Relaxed surfaces of In3Se4S (Cm)

Miller indices refer to the conventional cell with roughly a = 21.7 Å, b = 3.9 Å, c = 15.2 Å, beta = 90.8°. A slab's termination, or an adsorbate's site, needn't be the most stable one. Unless it was free, the lattice is the bulk crystal's, which may come from another functional.

A (001) slab (9 In, 3 S and 12 Se atoms), relaxed in RPBE with the first 8 atoms held:
24
Lattice="3.9227 0 0 -1.9614 10.8254 0 0 0 27.0484" pbc="T T F"
Se 0 10.307 10.438
Se 1.961 6.833 10.564
Se 0 0.867 13.244
Se 1.961 4.397 13.177
Se 0 8.095 13.246
In 0 5.714 14.383
In 1.961 2.1 14.509
In 1.961 9.352 14.493
Se 0 5.714 6.984
Se 1.961 8.875 7.066
Se 0 2.229 7.476
In 1.961 5 8.656
In 0 7.887 8.812
In 1.961 10.805 8.79
Se 0 3.164 9.646
S 0 5.506 16.831
S 1.961 1.884 16.949
S 1.961 9.139 16.934
In 1.961 6.57 18.429
In 0 2.932 18.556
In 0 10.165 18.569
Se 1.961 4.25 19.874
Se 0 7.787 19.873
Se 0 0.603 19.954

A (001) slab (9 In, 3 S and 12 Se atoms), relaxed in RPBE with the first 15 atoms held:
24
Lattice="3.9227 0 0 -1.9614 10.8254 0 0 0 27.0484" pbc="T T F"
Se 0 0.603 5.845
Se 1.961 4.25 5.925
Se 0 7.787 5.926
In 0 2.932 7.243
In 0 10.165 7.229
In 1.961 6.57 7.369
S 1.961 1.884 8.85
S 1.961 9.139 8.864
S 0 5.506 8.968
In 1.961 2.1 11.289
In 1.961 9.352 11.305
In 0 5.714 11.415
Se 0 0.867 12.554
Se 1.961 4.397 12.621
Se 0 8.095 12.553
Se 0 10.506 16.808
Se 1.961 7.096 17.878
Se 0 3.5 18.135
In 1.961 10.685 18.448
In 1.961 5.026 19.52
In 0 7.859 19.762
Se 0 2.042 19.978
Se 1.961 9.417 20.83
Se 0 5.619 21.301

A (001) slab with CO2H added as an adsorbate (1 C, 1 H, 18 In, 2 O, 6 S and 24 Se atoms), relaxed in RPBE with the first 30 atoms held:
52
Lattice="7.8454 0 0 -1.9614 10.8254 0 0 0 27.0484" pbc="T T F"
Se 0 0.603 5.845
Se 3.923 0.603 5.845
Se 1.961 4.25 5.925
Se 5.884 4.25 5.925
Se 0 7.787 5.926
Se 3.923 7.787 5.926
In 0 2.932 7.243
In 3.923 2.932 7.243
In 0 10.165 7.229
In 3.923 10.165 7.229
In 1.961 6.57 7.369
In 5.884 6.57 7.369
S 1.961 1.884 8.85
S 5.884 1.884 8.85
S 1.961 9.139 8.864
S 5.884 9.139 8.864
S 0 5.506 8.968
S 3.923 5.506 8.968
In 1.961 2.1 11.289
In 5.884 2.1 11.289
In 1.961 9.352 11.305
In 5.884 9.352 11.305
In 0 5.714 11.415
In 3.923 5.714 11.415
Se 0 0.867 12.554
Se 3.923 0.867 12.554
Se 1.961 4.397 12.621
Se 5.884 4.397 12.621
Se 0 8.095 12.553
Se 3.923 8.095 12.553
Se 4.033 10.652 16.926
Se 0.061 10.393 16.98
Se 5.967 7.055 17.918
Se 0.159 3.574 18.223
Se 3.968 3.576 18.201
Se 2.075 7.361 18.164
In 4.006 0.099 18.48
In 0.082 0.033 18.58
In 5.993 4.965 19.568
In 2.06 5.111 19.636
In -0.05 7.838 19.781
In 4.177 7.82 19.846
Se 0.211 2.157 20.125
Se 3.883 2.156 20.095
Se 5.99 9.464 20.931
Se 2.104 9.392 20.963
Se 4.066 5.616 21.397
Se 0.067 5.677 21.39
H 4.057 10.171 22.67
C 2.158 10.496 22.699
O 3.123 0.135 23.174
O 3.383 10.6 23.242

A (001) slab with CO2H added as an adsorbate (1 C, 1 H, 18 In, 2 O, 6 S and 24 Se atoms), relaxed in RPBE with the first 30 atoms held:
52
Lattice="7.8454 0 0 -1.9614 10.8254 0 0 0 27.0484" pbc="T T F"
Se 0 0.603 5.845
Se 3.923 0.603 5.845
Se 1.961 4.25 5.925
Se 5.884 4.25 5.925
Se 0 7.787 5.926
Se 3.923 7.787 5.926
In 0 2.932 7.243
In 3.923 2.932 7.243
In 0 10.165 7.229
In 3.923 10.165 7.229
In 1.961 6.57 7.369
In 5.884 6.57 7.369
S 1.961 1.884 8.85
S 5.884 1.884 8.85
S 1.961 9.139 8.864
S 5.884 9.139 8.864
S 0 5.506 8.968
S 3.923 5.506 8.968
In 1.961 2.1 11.289
In 5.884 2.1 11.289
In 1.961 9.352 11.305
In 5.884 9.352 11.305
In 0 5.714 11.415
In 3.923 5.714 11.415
Se 0 0.867 12.554
Se 3.923 0.867 12.554
Se 1.961 4.397 12.621
Se 5.884 4.397 12.621
Se 0 8.095 12.553
Se 3.923 8.095 12.553
Se -0.095 10.444 17.005
Se 3.885 10.526 17.008
Se 5.803 7.046 18.008
Se 1.91 7.339 18.25
Se -0.003 3.555 18.289
Se 3.808 3.564 18.273
In 3.847 0.074 18.527
In 5.824 10.823 18.642
In 5.825 4.947 19.643
In 1.884 5.081 19.714
In -0.219 7.82 19.891
In 4 7.792 19.93
Se -0.001 2.127 20.183
Se 3.809 2.122 20.153
Se 1.864 9.376 21.039
Se 5.811 9.45 21.011
Se -0.11 5.634 21.474
Se 3.887 5.594 21.478
H -0.072 10.172 22.755
C 1.834 10.457 22.79
O 4.8 0.062 23.278
O 0.608 10.59 23.327

A (001) slab (18 In, 6 S and 24 Se atoms), relaxed in RPBE with the first 30 atoms held:
48
Lattice="7.8454 0 0 -1.9614 10.8254 0 0 0 27.0484" pbc="T T F"
Se 0 0.603 5.845
Se 3.923 0.603 5.845
Se 1.961 4.25 5.925
Se 5.884 4.25 5.925
Se 0 7.787 5.926
Se 3.923 7.787 5.926
In 0 2.932 7.243
In 3.923 2.932 7.243
In 0 10.165 7.229
In 3.923 10.165 7.229
In 1.961 6.57 7.369
In 5.884 6.57 7.369
S 1.961 1.884 8.85
S 5.884 1.884 8.85
S 1.961 9.139 8.864
S 5.884 9.139 8.864
S 0 5.506 8.968
S 3.923 5.506 8.968
In 1.961 2.1 11.289
In 5.884 2.1 11.289
In 1.961 9.352 11.305
In 5.884 9.352 11.305
In 0 5.714 11.415
In 3.923 5.714 11.415
Se 0 0.867 12.554
Se 3.923 0.867 12.554
Se 1.961 4.397 12.621
Se 5.884 4.397 12.621
Se 0 8.095 12.553
Se 3.923 8.095 12.553
Se 0.125 10.156 16.96
Se 5.982 0.286 17.174
Se 6.051 6.867 18.306
Se 2.171 7.077 18.286
Se 0.253 3.506 18.564
Se 3.988 3.453 18.603
In 2.043 10.435 18.636
In -1.795 10.524 18.589
In 2.13 5.064 19.998
In 6.037 4.911 20.069
In 0.133 7.79 20.095
Se 0.768 1.913 20.212
Se 3.424 1.87 20.243
In 4.086 7.779 20.163
Se 6.007 9.452 21.043
Se 2.09 9.445 21.121
Se 0.166 5.633 21.774
Se 4.08 5.611 21.808
